Relaxed structures from a DFT study of an O vacancy near the interface of orthorhombic Hf0.5Zr0.5O2(100) on amorphous SiO2

They can include metastable forms and reference structures, such as a clean host or a free molecule. Learned potentials proposed many of the starting structures, and made any amorphous part.

A periodic cell (Hf25O173Si37Zr25), relaxed in r2SCAN:
260
Lattice="11.3069 0 0 0.0483 11.343 0 0 0 25.8547" pbc="T T T"
O 6.77 1.067 0.074
O 2.883 6.026 0.124
O 9.331 1.85 0.193
O 4.941 7.689 0.216
O 0.356 6.768 0.285
O 7.274 8.844 0.26
O 4.906 4.124 0.387
O 2.479 10.946 0.352
Zr 2.472 1.851 0.914
Zr 9.144 4.101 0.889
Hf 1.11 4.965 0.906
Zr 11.337 8.612 1.125
Hf 3.571 9.323 1.067
Zr 4.664 5.861 1.246
Zr 6.872 10.726 1.232
Hf 5.958 2.772 1.306
Hf 10.499 0.615 1.389
Hf 8.271 7.392 1.369
O 4.304 1.577 1.745
O 8.839 10.721 1.703
O 10.948 3.665 1.787
O 6.617 6.195 1.826
O 1.88 8.438 1.891
O 0.978 1.084 2.439
O 7.734 3.316 2.382
O 2.071 3.414 2.416
O 5.393 10.081 2.402
O 9.974 7.916 2.516
O 8.934 5.604 2.552
O 11.083 10.23 2.65
O 6.541 1.029 2.689
O 3.279 5.585 2.663
O 4.192 7.926 2.652
O 0.753 6.093 2.925
O 5.34 3.983 2.998
O 7.548 8.619 2.976
O 3.059 10.704 2.997
O 9.824 1.611 3.07
Zr 4.659 0.504 3.588
Zr 0.316 2.841 3.578
Zr 7.094 5.104 3.612
Zr 2.463 7.314 3.606
Zr 9.318 9.681 3.683
Hf 5.698 8.577 3.941
Hf 7.995 1.809 3.979
Hf 3.477 4.062 3.998
Hf 10.348 6.286 3.98
Hf 1.298 10.872 3.951
O 3.521 1.964 4.423
O 10.368 4.22 4.481
O 5.853 6.507 4.461
O 1.293 8.777 4.503
O 8.124 11.086 4.474
O 0.553 1.272 5.016
O 7.346 3.544 5.034
O 9.625 8.076 5.031
O 5.101 10.323 5.007
O 2.797 5.802 5.144
O 1.718 3.55 5.207
O 8.514 5.815 5.192
O 10.761 10.368 5.247
O 6.213 1.286 5.275
O 3.986 8.065 5.259
O 9.213 1.988 5.734
O 4.713 4.232 5.712
O 0.216 6.488 5.723
O 7.004 8.793 5.66
O 2.5 11.051 5.708
Zr 6.906 10.884 6.243
Zr 2.345 1.788 6.262
Zr 9.173 4.059 6.255
Zr 4.617 6.326 6.277
Zr 0.113 8.614 6.251
Hf 10.427 0.616 6.595
Hf 5.901 2.857 6.634
Hf 8.169 7.405 6.558
Hf 3.686 9.66 6.591
Hf 1.411 5.109 6.658
O 4.188 1.682 7.137
O 11.011 3.931 7.144
O 6.48 6.197 7.094
O 8.742 10.796 7.115
O 1.963 8.516 7.155
O 0.89 1.1 7.61
O 9.935 7.923 7.628
O 5.446 10.221 7.613
O 7.684 3.406 7.692
O 3.191 5.64 7.774
O 8.832 5.659 7.811
O 11.094 10.191 7.823
O 6.595 1.144 7.914
O 2.064 3.359 7.893
O 4.323 7.957 7.854
O 7.563 8.548 8.305
O 9.829 1.685 8.413
O 5.28 3.896 8.414
O 0.803 6.21 8.398
O 3.106 10.764 8.401
Zr 4.815 0.639 8.919
Zr 7.022 5.139 8.864
Zr 2.539 7.415 8.889
Zr 9.249 9.736 8.863
Zr 0.255 2.858 8.959
Hf 10.229 6.394 9.162
Hf 5.751 8.735 9.224
Hf 1.26 10.768 9.157
Hf 8.009 1.878 9.315
Hf 3.41 4.004 9.384
O 5.779 6.606 9.633
O 10.313 4.318 9.746
O 1.185 8.706 9.669
O 8.213 11.208 9.861
O 3.587 1.928 9.972
O 0.667 1.139 10.146
O 9.641 8.153 10.235
O 5.249 10.466 10.186
O 7.403 3.664 10.386
O 8.436 5.961 10.38
O 10.714 10.381 10.385
O 1.647 3.5 10.54
O 2.756 5.814 10.464
O 3.931 8.19 10.507
O 6.256 1.436 10.577
O 7.004 8.879 10.947
O 4.748 4.293 11.014
O 9.276 2.183 11.133
O 11.152 6.475 11.114
O 2.253 10.68 11.238
Zr 4.657 6.372 11.264
Zr 0.1 8.649 11.443
Zr 2.234 1.536 11.499
Zr 9.164 4.284 11.485
Zr 6.781 10.917 11.644
Hf 10.161 0.448 11.732
Hf 8.242 7.524 11.848
Hf 6.074 2.987 12.042
Hf 1.277 5.616 12.09
O 6.477 6.271 12.14
O 1.804 7.773 12.207
Hf 3.312 9.286 12.395
O 11.032 4.137 12.478
O 8.558 11.077 12.472
O 0.396 1.589 12.672
O 9.854 8.237 12.879
O 3.466 1.064 12.977
O 8.84 5.793 13.014
O 5.03 10.34 13.047
O 11.089 10.3 12.976
O 6.112 1.161 13.061
O 4.559 7.49 13.121
O 2.07 3.479 13.17
O 7.613 3.731 13.199
Si 0.458 3.029 13.403
O 4.749 3.397 13.448
O 7.204 8.215 13.532
Si 6.093 7.085 13.569
Si 4.776 0.494 13.752
Si 10.313 9.308 14.038
O 1.055 5.853 14.052
Si 3.405 3.672 14.233
Si 7.882 5.08 14.158
O 2.587 9.559 14.194
O 3.42 5.247 14.592
O 6.492 5.875 14.583
O 11.201 2.955 14.852
O 0.193 8.616 14.876
O 9.138 9.757 15.036
Si 2.093 5.921 15.307
O 4.694 0.737 15.352
O 3.046 2.662 15.427
Si 1.715 8.887 15.384
O 8.694 4.999 15.537
O 2.35 7.442 15.772
O 0.14 0.588 16.052
O 9.19 1.855 16.093
Si 10.753 2.061 16.155
Si 4.24 1.99 16.333
O 9.155 7.516 16.351
O 5.253 3.256 16.524
O 1.888 4.932 16.584
Si 9.017 9.125 16.553
Si 9.322 5.95 16.714
O 1.569 9.826 16.698
O 10.874 5.596 16.824
Si 7.855 1.494 17.095
Si 0.308 10.752 17.164
O 0.085 2.982 17.326
O 7.594 9.363 17.31
O 10.278 9.809 17.333
Si 0.578 4.513 17.46
O 7.673 3.124 17.626
O 3.663 1.593 17.809
Si 6.191 3.653 17.814
O 6.201 5.26 18.148
O 8.765 5.645 18.183
O 0.522 0.202 18.545
O 8.722 0.904 18.455
Si 7.023 9.081 18.824
O 0.812 4.66 19.048
Si 7.415 5.948 19.003
O 5.521 2.896 19.085
O 7.372 7.545 19.17
O 5.417 9.138 19.168
Si 4.233 1.968 19.304
O 1.465 7.094 19.668
O 7.731 10.15 19.797
Si 8.54 0.191 19.86
O 0.646 9.504 20.006
Si 0.246 11.051 20.047
O 4.638 0.607 20.061
Si 1.265 5.602 20.253
O 3.29 2.749 20.399
O 7.5 5.293 20.472
O 10.026 11.157 20.478
Si 1.611 8.401 20.604
O 3.132 8.938 20.58
Si 4.745 8.93 20.639
O 2.674 5.192 20.904
O 7.89 1.172 20.974
O 1.055 0.54 21.117
O 5.117 4.463 21.222
Si 3.604 3.997 21.414
O 5.235 7.555 21.351
O 0.227 5.642 21.513
Si 4.734 0.285 21.649
Si 6.618 4.755 21.702
O 5.224 10.083 21.679
O 1.034 8.056 22.09
Si 7.27 1.814 22.283
O 7.301 3.42 22.274
O 3.325 0.465 22.377
O 5.758 1.259 22.433
Si 1.754 0.707 22.539
Si 0.46 6.678 22.747
O 6.5 5.867 22.882
Si 5.472 7.114 22.888
O 3.403 3.759 23.02
O 1.448 2.174 23.157
O 8.105 1.441 23.649
O 10.41 6.749 23.627
O 4.084 6.783 23.637
O 1.281 10.959 23.64
O 6.18 8.308 23.746
O 1.616 6.261 23.796
Si 2.57 2.897 24.106
Si 2.808 6.988 24.637
O 3.381 1.784 24.946
Si 7.958 1.901 25.169
Si 10.214 6.438 25.219
O 2.616 8.502 25.187
Si 1.18 11.122 25.222
Si 5.891 8.716 25.255
O 1.914 3.603 25.471
O 10.714 4.786 25.478
O 7.475 3.4 25.585
O 5.221 10.138 25.649
O 0.635 1.246 25.763
O 8.672 5.893 25.788
O 9.71 7.989 25.812
O 11.223 10.291 25.846

A periodic cell (Hf25O173Si37Zr25), relaxed in r2SCAN:
260
Lattice="11.3069 0 0 0.0483 11.343 0 0 0 25.8547" pbc="T T T"
O 9.68 8.017 0.023
O 11.195 10.285 0.035
O 6.727 1.093 0.147
O 2.868 6.024 0.137
O 4.936 7.663 0.216
O 9.303 1.908 0.278
O 0.338 6.8 0.313
O 7.26 8.852 0.26
O 4.858 4.125 0.402
O 2.456 10.947 0.372
Zr 2.426 1.867 0.933
Zr 9.11 4.146 0.95
Hf 1.09 4.988 0.924
Hf 3.561 9.322 1.055
Zr 11.3 8.624 1.196
Zr 4.64 5.858 1.284
Zr 6.837 10.717 1.257
Hf 10.467 0.633 1.428
Hf 5.91 2.799 1.362
Hf 8.23 7.42 1.413
O 8.8 10.76 1.73
O 4.254 1.605 1.761
O 10.919 3.708 1.815
O 6.591 6.211 1.853
O 1.871 8.464 1.875
O 0.945 1.112 2.449
O 7.694 3.341 2.431
O 2.034 3.438 2.42
O 5.326 10.105 2.389
O 8.898 5.632 2.586
O 9.919 7.947 2.568
O 6.489 1.044 2.737
O 3.215 5.609 2.66
O 4.169 7.939 2.653
O 11.041 10.26 2.684
O 0.708 6.146 2.929
O 5.294 4.042 3.004
O 7.491 8.694 2.97
O 3.018 10.739 3.023
O 9.793 1.64 3.102
Zr 4.602 0.53 3.613
Zr 0.272 2.876 3.609
Zr 2.43 7.352 3.619
Zr 7.064 5.138 3.654
Zr 9.278 9.72 3.726
Hf 7.956 1.838 4.017
Hf 3.436 4.103 4.018
Hf 10.318 6.323 4.016
Hf 5.655 8.614 3.958
Hf 1.265 10.909 3.978
O 3.497 2.01 4.443
O 10.34 4.26 4.508
O 5.828 6.554 4.465
O 1.248 8.818 4.492
O 8.099 11.125 4.518
O 0.517 1.309 5.027
O 5.075 10.363 5.024
O 7.304 3.581 5.063
O 2.763 5.839 5.125
O 9.581 8.117 5.061
O 1.687 3.582 5.228
O 8.481 5.853 5.221
O 6.19 1.322 5.33
O 3.951 8.108 5.26
O 10.725 10.409 5.272
O 4.693 4.274 5.713
O 0.196 6.544 5.717
O 6.971 8.834 5.672
O 2.485 11.106 5.712
O 9.176 2.038 5.757
Zr 2.319 1.828 6.287
Zr 9.121 4.107 6.302
Zr 4.587 6.372 6.285
Zr 0.087 8.657 6.275
Zr 6.866 10.916 6.288
Hf 10.379 0.66 6.613
Hf 8.135 7.452 6.593
Hf 3.664 9.707 6.612
Hf 5.873 2.905 6.663
Hf 1.379 5.16 6.662
O 6.444 6.252 7.106
O 1.942 8.582 7.127
O 4.153 1.76 7.178
O 10.964 3.999 7.164
O 8.696 10.855 7.167
O 0.841 1.155 7.601
O 9.906 7.98 7.646
O 7.641 3.46 7.726
O 3.162 5.682 7.702
O 5.417 10.262 7.656
O 11.053 10.245 7.832
O 2.009 3.419 7.94
O 8.793 5.718 7.85
O 4.295 8.008 7.864
O 6.549 1.187 7.977
O 0.767 6.292 8.346
O 7.527 8.59 8.326
O 9.782 1.777 8.428
O 5.253 3.976 8.425
O 3.078 10.842 8.377
Zr 6.956 5.25 8.922
Zr 2.522 7.466 8.887
Zr 9.231 9.769 8.892
Zr 4.766 0.672 8.966
Zr 0.193 2.916 8.962
Hf 1.234 10.857 9.15
Hf 10.225 6.454 9.188
Hf 5.716 8.738 9.293
Hf 7.948 1.962 9.357
Hf 3.436 4.075 9.355
O 5.708 6.641 9.684
O 1.221 8.8 9.652
O 10.318 4.387 9.825
O 3.546 2 9.99
O 8.293 11.309 9.967
O 0.652 1.245 10.117
O 9.62 8.19 10.239
O 2.741 5.862 10.267
O 5.181 10.497 10.253
O 7.318 3.738 10.425
O 8.427 6.012 10.419
O 10.727 10.419 10.372
O 6.202 1.492 10.63
O 1.618 3.582 10.635
O 3.905 8.245 10.553
O 7.041 8.98 10.944
O 11.328 6.583 11.024
O 4.672 4.333 11.057
O 2.277 10.864 11.138
O 9.182 2.241 11.157
Zr 2.208 1.581 11.524
Zr 9.062 4.317 11.517
Zr 4.469 6.445 11.459
Zr 0.154 8.705 11.454
Hf 10.024 0.451 11.684
Zr 6.767 10.995 11.683
Hf 8.256 7.596 11.848
Hf 1.256 5.31 11.864
Hf 5.925 3.083 12.114
O 6.401 6.425 12.163
O 1.846 8.258 12.305
Hf 3.366 9.542 12.346
O 10.898 4.029 12.52
O 0.301 1.517 12.621
O 8.494 11.139 12.596
O 3.028 5.855 12.854
O 9.914 8.218 12.887
O 3.501 1.017 12.982
O 8.794 5.846 13.031
O 11.001 10.367 12.963
O 6.117 1.301 13.137
O 5.195 10.417 13.1
O 7.462 3.849 13.241
O 4.629 7.797 13.195
O 1.943 3.307 13.274
Si 0.328 2.913 13.413
O 7.308 8.336 13.537
O 4.574 3.461 13.595
Si 6.121 7.292 13.579
Si 4.831 0.535 13.791
O 0.817 5.884 13.792
Si 10.351 9.312 14.028
Si 7.808 5.191 14.17
O 2.71 9.895 14.21
Si 2.293 6.161 14.346
Si 3.203 3.547 14.402
O 6.486 6.072 14.624
O 0.31 8.745 14.841
O 11.13 2.733 14.882
O 9.197 9.609 15.12
O 2.919 4.924 15.191
O 2.542 7.478 15.226
Si 1.876 8.964 15.22
O 4.811 0.687 15.416
O 2.932 2.394 15.512
O 8.642 4.984 15.536
O 0.358 0.276 15.953
Si 11.094 1.765 16.171
Si 4.178 1.849 16.385
O 9.518 1.616 16.507
O 9.476 7.343 16.463
O 5.173 3.136 16.579
Si 9.18 8.938 16.609
O 1.761 9.573 16.743
Si 9.4 5.759 16.758
O 10.796 4.981 17.03
Si 0.495 10.503 17.156
O 0.538 2.603 17.341
O 7.743 9.143 17.381
O 10.411 9.67 17.388
O 7.6 3.095 17.475
Si 6.117 3.576 17.823
O 3.745 1.383 17.883
Si 8.946 2.313 17.869
Si 10.877 3.705 18.074
O 6.145 5.165 18.195
O 8.697 5.535 18.199
O 0.629 0.05 18.506
O 8.531 1.06 18.802
Si 7.058 8.918 18.861
O 5.613 2.732 19.108
Si 7.377 5.825 19.065
O 5.438 8.941 19.144
O 7.414 7.41 19.309
Si 4.312 1.806 19.361
O 0.247 4.165 19.461
O 1.049 6.729 19.644
O 7.661 10.081 19.804
O 0.815 9.328 19.875
Si 8.549 0.032 20.031
Si 0.33 10.843 19.99
O 4.771 0.479 20.136
O 3.122 8.277 20.331
O 10.076 10.849 20.32
O 3.328 2.588 20.395
Si 0.927 5.284 20.381
O 7.449 5.07 20.49
Si 1.531 8.044 20.468
Si 4.681 8.607 20.561
O 2.432 4.938 20.821
O 0.997 0.374 21.128
O 4.966 4.488 21.136
O 8.068 0.87 21.301
O 5.349 7.357 21.346
Si 3.5 3.89 21.379
O 4.87 9.795 21.645
Si 4.673 0.045 21.698
Si 6.474 4.585 21.691
O 0.075 5.447 21.749
O 0.971 7.898 21.988
O 6.983 3.146 22.187
O 3.274 0.429 22.351
Si 7.207 1.576 22.429
Si 1.699 0.633 22.546
O 5.809 0.786 22.576
Si 0.4 6.62 22.824
O 6.444 5.655 22.915
Si 5.492 6.973 22.916
O 3.35 3.686 22.989
O 1.389 2.121 23.114
O 4.066 6.724 23.621
O 10.371 6.826 23.698
O 1.246 10.915 23.675
O 8.091 1.458 23.782
O 1.595 6.261 23.835
O 6.212 8.175 23.76
Si 2.49 2.859 24.098
Si 2.813 6.976 24.65
O 3.302 1.754 24.936
O 2.651 8.502 25.158
Si 5.888 8.679 25.246
Si 7.923 1.939 25.285
Si 10.179 6.475 25.28
Si 1.147 11.113 25.26
O 1.853 3.605 25.448
O 10.676 4.823 25.511
O 5.215 10.111 25.606
O 7.429 3.438 25.65
O 0.594 1.241 25.77
O 8.633 5.926 25.824

A periodic cell (Hf25O173Si37Zr25, charge +1, net moment 1 μB), relaxed in r2SCAN:
260
Lattice="11.3069 0 0 0.0483 11.343 0 0 0 25.8547" pbc="T T T"
O 9.681 8.008 0.031
O 11.199 10.275 0.035
O 6.731 1.083 0.142
O 2.873 6.018 0.127
O 4.94 7.654 0.216
O 9.309 1.897 0.276
O 0.349 6.8 0.305
O 7.264 8.848 0.267
O 4.869 4.125 0.393
O 2.458 10.942 0.372
Zr 2.421 1.859 0.944
Hf 1.096 4.993 0.944
Zr 9.111 4.138 0.952
Hf 3.564 9.321 1.063
Zr 11.298 8.616 1.204
Zr 4.639 5.85 1.289
Zr 6.837 10.712 1.264
Hf 10.466 0.624 1.433
Hf 5.909 2.792 1.355
Hf 8.227 7.412 1.42
O 8.8 10.754 1.736
O 4.252 1.603 1.762
O 10.921 3.705 1.819
O 6.588 6.209 1.86
O 1.874 8.458 1.871
O 7.686 3.335 2.426
O 2.03 3.424 2.429
O 5.32 10.097 2.389
O 0.942 1.103 2.451
O 3.192 5.598 2.647
O 8.894 5.623 2.589
O 9.914 7.94 2.574
O 6.486 1.037 2.737
O 4.168 7.926 2.656
O 11.04 10.252 2.688
O 0.698 6.145 2.926
O 5.284 4.045 2.997
O 7.487 8.691 2.975
O 3.015 10.733 3.024
O 9.789 1.636 3.103
Zr 4.599 0.524 3.616
Zr 0.264 2.869 3.615
Zr 2.427 7.346 3.62
Zr 7.058 5.131 3.655
Zr 9.274 9.714 3.729
Hf 7.951 1.83 4.019
Hf 3.429 4.096 4.016
Hf 10.309 6.317 4.021
Hf 5.652 8.606 3.961
Hf 1.262 10.901 3.982
O 3.494 2.004 4.447
O 10.335 4.254 4.514
O 5.822 6.547 4.471
O 1.244 8.81 4.494
O 8.095 11.12 4.524
O 0.511 1.3 5.031
O 5.07 10.355 5.026
O 7.298 3.573 5.063
O 2.759 5.831 5.122
O 9.574 8.11 5.066
O 1.681 3.574 5.233
O 8.473 5.846 5.226
O 6.184 1.315 5.334
O 3.944 8.101 5.264
O 10.719 10.402 5.276
O 4.688 4.268 5.715
O 0.192 6.538 5.72
O 6.964 8.828 5.678
O 2.48 11.099 5.717
O 9.171 2.032 5.76
Zr 2.312 1.82 6.289
Zr 9.113 4.1 6.304
Zr 4.58 6.364 6.285
Zr 0.081 8.649 6.276
Zr 6.859 10.908 6.29
Hf 10.372 0.652 6.614
Hf 8.128 7.446 6.595
Hf 3.657 9.698 6.614
Hf 5.864 2.897 6.665
Hf 1.371 5.152 6.662
O 6.434 6.249 7.114
O 1.934 8.575 7.133
O 4.145 1.756 7.185
O 10.956 3.993 7.171
O 8.687 10.851 7.176
O 0.831 1.15 7.608
O 7.63 3.454 7.731
O 3.152 5.675 7.705
O 9.897 7.976 7.652
O 5.408 10.255 7.66
O 11.046 10.237 7.836
O 2.001 3.412 7.948
O 8.785 5.711 7.855
O 4.287 8.002 7.874
O 6.54 1.178 7.986
O 7.519 8.585 8.336
O 9.771 1.772 8.434
O 5.243 3.973 8.433
O 0.758 6.286 8.351
O 3.069 10.836 8.383
Zr 6.946 5.245 8.921
Zr 2.512 7.458 8.886
Zr 9.224 9.764 8.893
Zr 4.755 0.662 8.966
Zr 0.181 2.909 8.962
Hf 10.214 6.45 9.187
Hf 1.223 10.852 9.151
Hf 5.708 8.731 9.295
Hf 7.937 1.956 9.358
Hf 3.426 4.07 9.354
O 5.698 6.633 9.698
O 1.217 8.795 9.661
O 10.307 4.383 9.83
O 3.536 1.994 9.998
O 8.292 11.305 9.986
O 0.639 1.236 10.129
O 9.609 8.184 10.248
O 2.734 5.856 10.274
O 5.176 10.49 10.258
O 7.303 3.732 10.433
O 8.415 6.008 10.424
O 10.72 10.411 10.376
O 6.192 1.485 10.643
O 1.602 3.578 10.643
O 3.895 8.238 10.569
O 11.318 6.579 11.026
O 7.029 8.973 10.96
O 4.655 4.321 11.073
O 2.274 10.859 11.146
O 9.173 2.24 11.162
Zr 2.197 1.575 11.52
Zr 9.051 4.312 11.509
Zr 4.465 6.437 11.463
Zr 0.143 8.698 11.452
Hf 10.005 0.446 11.678
Zr 6.758 10.988 11.689
Hf 1.25 5.31 11.858
Hf 8.246 7.591 11.851
Hf 5.911 3.072 12.11
O 6.396 6.415 12.181
O 1.828 8.251 12.325
Hf 3.355 9.526 12.341
O 10.882 4.033 12.529
O 0.278 1.512 12.645
O 8.484 11.14 12.613
O 3.019 5.847 12.864
O 9.905 8.21 12.901
O 3.481 1.033 12.998
O 8.788 5.839 13.04
O 10.993 10.366 12.968
O 5.171 10.416 13.104
O 6.105 1.296 13.153
O 4.619 7.789 13.207
O 1.934 3.309 13.272
O 7.446 3.836 13.251
Si 0.322 2.92 13.401
O 4.569 3.455 13.623
Si 6.112 7.29 13.589
O 7.302 8.331 13.554
Si 4.81 0.534 13.791
O 0.801 5.881 13.797
Si 10.343 9.313 14.026
Si 7.786 5.185 14.155
O 2.699 9.895 14.217
Si 2.278 6.16 14.345
Si 3.187 3.548 14.401
O 6.481 6.07 14.643
O 11.162 2.768 14.902
O 0.289 8.757 14.873
O 9.189 9.623 15.126
O 2.888 4.918 15.203
O 2.522 7.471 15.239
Si 1.868 8.96 15.219
O 4.785 0.691 15.424
O 2.887 2.401 15.527
O 8.625 4.965 15.537
O 0.361 0.275 15.964
Si 11.109 1.756 16.134
O 9.516 1.615 16.448
Si 4.137 1.842 16.382
O 9.411 7.353 16.504
O 5.13 3.141 16.581
Si 9.163 8.965 16.612
Si 9.365 5.769 16.729
O 1.763 9.571 16.753
O 10.837 5.051 16.932
Si 0.5 10.489 17.168
O 0.477 2.586 17.377
O 7.552 3.041 17.431
O 7.739 9.202 17.398
O 10.403 9.677 17.396
Si 8.762 2.1 17.758
Si 6.064 3.572 17.818
O 3.715 1.392 17.892
Si 11.071 3.876 17.991
O 6.19 5.146 18.179
O 8.761 5.416 18.202
O 0.613 0.071 18.501
O 8.486 0.908 18.747
Si 7.076 8.885 18.868
O 5.611 2.712 19.102
Si 7.428 5.779 19.061
O 7.486 7.368 19.23
O 5.466 8.898 19.158
Si 4.299 1.792 19.37
O 0.285 4.233 19.431
O 1.09 6.757 19.648
O 0.857 9.357 19.864
O 7.69 9.996 19.876
Si 0.356 10.865 19.998
O 4.767 0.462 20.131
Si 8.599 11.302 20.076
O 10.099 10.859 20.334
O 3.334 2.588 20.406
Si 0.974 5.335 20.412
O 3.147 8.287 20.372
O 7.476 5.051 20.492
Si 1.554 8.077 20.488
Si 4.712 8.594 20.586
O 2.464 4.937 20.82
O 1.016 0.404 21.126
O 4.995 4.47 21.136
O 8.068 0.901 21.258
Si 3.526 3.885 21.401
O 5.387 7.341 21.353
Si 4.685 0.037 21.703
Si 6.498 4.581 21.707
O 0.088 5.466 21.746
O 4.919 9.791 21.652
O 0.945 7.924 21.985
O 7.018 3.146 22.195
O 3.284 0.409 22.351
Si 7.223 1.576 22.434
Si 1.713 0.641 22.56
O 5.824 0.793 22.558
Si 0.399 6.643 22.838
O 6.47 5.651 22.922
Si 5.514 6.968 22.933
O 3.369 3.693 23.004
O 1.412 2.134 23.11
O 4.08 6.715 23.614
O 10.366 6.822 23.702
O 1.245 10.921 23.673
O 8.108 1.432 23.777
O 1.613 6.28 23.814
O 6.227 8.172 23.768
Si 2.503 2.864 24.117
Si 2.829 6.979 24.651
O 3.309 1.749 24.94
O 2.667 8.505 25.149
Si 7.931 1.926 25.284
Si 10.181 6.468 25.291
Si 5.893 8.674 25.257
Si 1.148 11.106 25.265
O 1.86 3.604 25.46
O 10.682 4.822 25.519
O 7.438 3.426 25.636
O 5.218 10.105 25.608
O 0.595 1.236 25.77
O 8.634 5.918 25.828
